Relaxed structures: Cmce KO(110) on P63/mmc BN(0001)

2 cells of KO(110) on 12 of BN(0001), with [1-10] along [11-20]; the film is strained by +4.3% and +1.2% in the plane and −2.4% along its normal. The learned potential PET-MAD placed the film on the substrate, for up to three pairs of terminations. DFT then relaxed up to 6 Å on each side of the interface, with the rest of the substrate held and the rest of the film rigid, and the same atoms of each slab alone.

The interface (72 B, 32 K, 72 N and 32 O atoms), relaxed in r2SCAN+rVV10:
208
Lattice="-5.0046 0 0 0 -13.0023 0 0 0 50.4" pbc="T T F"
N -3.737 -12.28 6.873
N -1.235 -12.28 6.873
B -4.988 -11.557 6.874
B -2.486 -11.557 6.874
N -4.988 -10.113 6.873
N -2.486 -10.113 6.873
B -3.737 -9.39 6.874
B -1.234 -9.39 6.874
N -3.737 -7.946 6.873
N -1.235 -7.946 6.873
B -4.988 -7.223 6.874
B -2.486 -7.223 6.874
N -4.988 -5.779 6.873
N -2.486 -5.779 6.873
B -3.737 -5.056 6.874
B -1.234 -5.056 6.874
N -3.737 -3.611 6.873
N -1.235 -3.611 6.873
B -4.988 -2.889 6.874
B -2.486 -2.889 6.874
N -4.988 -1.444 6.873
N -2.486 -1.444 6.873
B -3.737 -0.722 6.874
B -1.234 -0.722 6.874
B -3.763 -12.289 10.196
B -1.261 -12.289 10.196
N -2.512 -11.567 10.196
N -0.01 -11.567 10.196
B -2.512 -10.122 10.196
B -0.01 -10.122 10.196
N -3.763 -9.4 10.196
N -1.261 -9.4 10.196
B -3.763 -7.955 10.196
B -1.261 -7.955 10.196
N -2.512 -7.233 10.196
N -0.01 -7.233 10.196
B -2.512 -5.788 10.196
B -0.01 -5.788 10.196
N -3.763 -5.066 10.196
N -1.261 -5.066 10.196
B -3.763 -3.621 10.196
B -1.261 -3.621 10.196
N -2.512 -2.898 10.196
N -0.01 -2.898 10.196
B -2.512 -1.454 10.196
B -0.01 -1.454 10.196
N -3.763 -0.732 10.196
N -1.261 -0.732 10.196
N -3.753 -12.28 13.565
N -1.251 -12.28 13.565
B -2.502 -11.558 13.565
B 0 -11.558 13.565
N -2.502 -10.113 13.565
N 0 -10.113 13.565
B -3.753 -9.39 13.565
B -1.251 -9.39 13.565
N -3.753 -7.946 13.565
N -1.251 -7.946 13.565
B -2.502 -7.223 13.565
B 0 -7.223 13.565
N -2.502 -5.779 13.565
N 0 -5.779 13.565
B -3.753 -5.056 13.565
B -1.251 -5.056 13.565
N -3.753 -3.612 13.565
N -1.251 -3.612 13.565
B -2.502 -2.889 13.565
B 0 -2.889 13.565
N -2.502 -1.445 13.565
N 0 -1.445 13.565
B -3.753 -0.722 13.565
B -1.251 -0.722 13.565
B -3.753 -12.28 16.801
B -1.251 -12.28 16.801
N -2.502 -11.558 16.801
N 0 -11.558 16.801
B -2.502 -10.113 16.801
B 0 -10.113 16.801
N -3.753 -9.39 16.801
N -1.251 -9.39 16.801
B -3.753 -7.946 16.801
B -1.251 -7.946 16.801
N -2.502 -7.223 16.801
N 0 -7.223 16.801
B -2.502 -5.779 16.801
B 0 -5.779 16.801
N -3.753 -5.056 16.801
N -1.251 -5.056 16.801
B -3.753 -3.612 16.801
B -1.251 -3.612 16.801
N -2.502 -2.889 16.801
N 0 -2.889 16.801
B -2.502 -1.445 16.801
B 0 -1.445 16.801
N -3.753 -0.722 16.801
N -1.251 -0.722 16.801
N -3.768 -12.28 20.118
N -1.266 -12.28 20.119
B -2.517 -11.558 20.106
B -0.015 -11.558 20.105
N -2.516 -10.113 20.095
N -0.014 -10.113 20.093
B -3.768 -9.389 20.102
B -1.265 -9.39 20.101
N -3.768 -7.945 20.124
N -1.266 -7.945 20.129
B -2.517 -7.222 20.144
B -0.014 -7.222 20.144
N -2.516 -5.779 20.181
N -0.014 -5.779 20.181
B -3.768 -5.055 20.191
B -1.265 -5.056 20.193
N -3.768 -3.612 20.193
N -1.266 -3.612 20.203
B -2.517 -2.891 20.195
B -0.014 -2.891 20.196
N -2.517 -1.445 20.171
N -0.014 -1.445 20.171
B -3.768 -0.724 20.152
B -1.266 -0.724 20.152
B -2.555 -10.123 23.307
B -0.041 -10.121 23.344
N -3.799 -9.397 23.282
N -1.299 -9.397 23.336
B -3.803 -12.296 23.413
B -1.303 -12.295 23.379
N -2.552 -11.569 23.356
N -0.051 -11.569 23.385
B -3.802 -7.957 23.404
B -1.298 -7.945 23.378
N -2.55 -7.235 23.494
N -0.048 -7.231 23.465
B -2.562 -1.477 23.539
B -0.053 -1.473 23.545
N -3.807 -0.731 23.525
N -1.307 -0.735 23.473
B -0.035 -5.779 23.637
B -2.567 -5.781 23.677
N -1.301 -5.072 23.722
B -1.31 -3.611 23.683
N -2.553 -2.894 23.733
N -0.068 -2.887 23.711
N -3.806 -5.089 23.837
B -3.823 -3.605 24.196
O -4.022 -3.403 25.77
K -1.831 -8.833 26.201
K -1.544 -2.257 26.222
O -4.306 -9.716 26.361
K -0.54 -5.516 26.643
O -3.161 -4.208 26.699
K -0.634 -11.84 26.758
O -3.38 -10.633 27.116
O -1.494 -7.32 28.356
K -3.969 -2.043 28.375
O -1.397 -0.958 28.355
K -4.068 -8.481 28.521
O -0.636 -6.392 29.179
K -3.055 -5.31 29.164
O -0.565 -0.055 29.22
K -3.04 -11.875 29.263
K -1.429 -8.58 30.711
O -3.822 -3.236 30.693
O -3.875 -9.742 30.751
K -1.372 -2.111 30.751
K -0.441 -11.755 31.572
O -3.015 -10.634 31.596
K -0.441 -5.254 31.572
O -3.015 -4.133 31.596
O -1.194 -7.381 33.025
O -1.194 -0.88 33.025
K -3.779 -8.51 33.052
K -3.779 -2.009 33.052
O -0.424 -12.961 33.941
K -2.853 -11.84 33.911
O -0.424 -6.46 33.941
K -2.853 -5.339 33.911
O -3.611 -9.715 35.367
K -1.186 -8.585 35.392
O -3.611 -3.214 35.367
K -1.186 -2.084 35.392
K -0.259 -11.755 36.254
O -2.832 -10.634 36.278
K -0.259 -5.254 36.254
O -2.832 -4.133 36.278
K -3.596 -8.51 37.733
O -1.011 -7.381 37.707
K -3.596 -2.009 37.733
O -1.011 -0.88 37.707
O -0.242 -12.961 38.623
K -2.671 -11.84 38.593
O -0.242 -6.46 38.623
K -2.671 -5.339 38.593
O -3.461 -9.717 40.111
K -1.024 -8.595 40.062
O -3.461 -3.216 40.111
K -1.024 -2.094 40.062
K -0.074 -11.744 40.874
K -0.074 -5.243 40.874
O -2.631 -10.607 41.011
O -2.631 -4.106 41.011
O -0.842 -7.344 42.322
O -0.842 -0.843 42.322
K -3.529 -8.527 42.454
K -3.529 -2.026 42.454
O -4.954 -12.934 43.137
O -4.954 -6.433 43.137
K -2.403 -12.053 43.249
K -2.403 -5.552 43.249

The strained slab of Cmce KO(110) alone (32 K and 32 O atoms), relaxed in r2SCAN+rVV10:
64
Lattice="-5.0046 0 0 0 -13.0023 0 0 0 30.24" pbc="T T F"
K -1.696 -8.841 6.519
K -1.699 -2.338 6.52
O -4.158 -9.72 6.659
O -4.161 -3.218 6.659
K -0.571 -11.802 7.345
K -0.572 -5.302 7.343
O -3.247 -10.624 7.46
O -3.25 -4.123 7.459
O -1.457 -7.392 8.768
O -1.458 -0.891 8.769
K -4.019 -8.521 8.909
K -4.021 -2.021 8.909
K -3.067 -11.877 9.708
O -0.634 -6.508 9.675
K -3.066 -5.375 9.707
O -0.635 -0.008 9.676
O -3.882 -9.768 11.195
K -1.427 -8.622 11.162
O -3.882 -3.267 11.195
K -1.427 -2.121 11.163
K -0.47 -11.785 12.042
K -0.47 -5.284 12.042
O -3.044 -10.663 12.066
O -3.044 -4.162 12.066
K -3.808 -8.539 13.521
O -1.223 -7.41 13.494
K -3.808 -2.038 13.521
O -1.223 -0.909 13.494
O -0.453 -12.99 14.411
K -2.883 -11.869 14.381
O -0.453 -6.489 14.411
K -2.883 -5.368 14.381
O -3.641 -9.744 15.837
O -3.641 -3.243 15.837
K -1.215 -8.614 15.862
K -1.215 -2.113 15.862
K -0.288 -11.785 16.724
O -2.861 -10.663 16.748
K -0.288 -5.284 16.724
O -2.861 -4.162 16.748
K -3.626 -8.539 18.203
O -1.041 -7.41 18.176
K -3.626 -2.038 18.203
O -1.041 -0.909 18.176
O -0.271 -12.99 19.093
K -2.7 -11.869 19.063
O -0.271 -6.489 19.093
K -2.7 -5.368 19.063
K -1.053 -8.624 20.532
K -1.053 -2.123 20.532
O -3.49 -9.747 20.581
O -3.49 -3.245 20.581
K -0.103 -11.773 21.344
K -0.103 -5.272 21.344
O -2.66 -10.637 21.481
O -2.66 -4.135 21.481
O -0.871 -7.373 22.792
O -0.871 -0.872 22.792
K -3.558 -8.556 22.924
K -3.558 -2.055 22.924
O -4.983 -12.963 23.607
O -4.983 -6.462 23.607
K -2.432 -12.082 23.719
K -2.432 -5.581 23.719
